Relaxed crystal structures

AcPt (Cmcm), relaxed in PBE:
{"group": "Cmcm", "cell": {"a": 4.159, "b": 11.575, "c": 4.669}, "sites": [["Ac", "4c", 0, 0.1347, 0.25], ["Pt", "4c", 0, 0.4084, 0.25]]}

YSi (Cmcm), relaxed in PBE:
{"group": "Cmcm", "cell": {"a": 4.281, "b": 10.561, "c": 3.84}, "sites": [["Y", "4c", 0, 0.1403, 0.25], ["Si", "4c", 0, 0.4238, 0.25]]}

ThSi (Cmcm), relaxed in PBE:
{"group": "Cmcm", "cell": {"a": 4.309, "b": 10.908, "c": 4.142}, "sites": [["Th", "4c", 0, 0.1403, 0.25], ["Si", "4c", 0, 0.4252, 0.25]]}

AcIr (Cmcm), relaxed in PBE:
{"group": "Cmcm", "cell": {"a": 4.225, "b": 11.541, "c": 4.367}, "sites": [["Ac", "4c", 0, 0.1408, 0.25], ["Ir", "4c", 0, 0.4238, 0.25]]}

AcRh (Cmcm), relaxed in PBE:
{"group": "Cmcm", "cell": {"a": 4.114, "b": 11.779, "c": 4.332}, "sites": [["Ac", "4c", 0, 0.137, 0.25], ["Rh", "4c", 0, 0.4149, 0.25]]}

AcCo (Cmcm), no spin, relaxed in PBE:
{"group": "Cmcm", "cell": {"a": 4.144, "b": 12.709, "c": 4.058}, "sites": [["Ac", "4c", 0, 0.1324, 0.25], ["Co", "4c", 0, 0.4592, 0.25]]}

AcOs (Cmcm), relaxed in PBE:
{"group": "Cmcm", "cell": {"a": 4.779, "b": 11.077, "c": 4.429}, "sites": [["Ac", "4c", 0, 0.1454, 0.25], ["Os", "4c", 0, 0.4557, 0.25]]}

CeSi (Cmcm), relaxed in PBE:
{"group": "Cmcm", "cell": {"a": 4.41, "b": 10.94, "c": 3.893}, "sites": [["Ce", "4c", 0, 0.1414, 0.25], ["Si", "4c", 0, 0.4301, 0.25]]}

ThAl (Cmcm), relaxed in PBE:
{"group": "Cmcm", "cell": {"a": 4.46, "b": 11.454, "c": 4.183}, "sites": [["Th", "4c", 0, 0.1449, 0.25], ["Al", "4c", 0, 0.4293, 0.25]]}
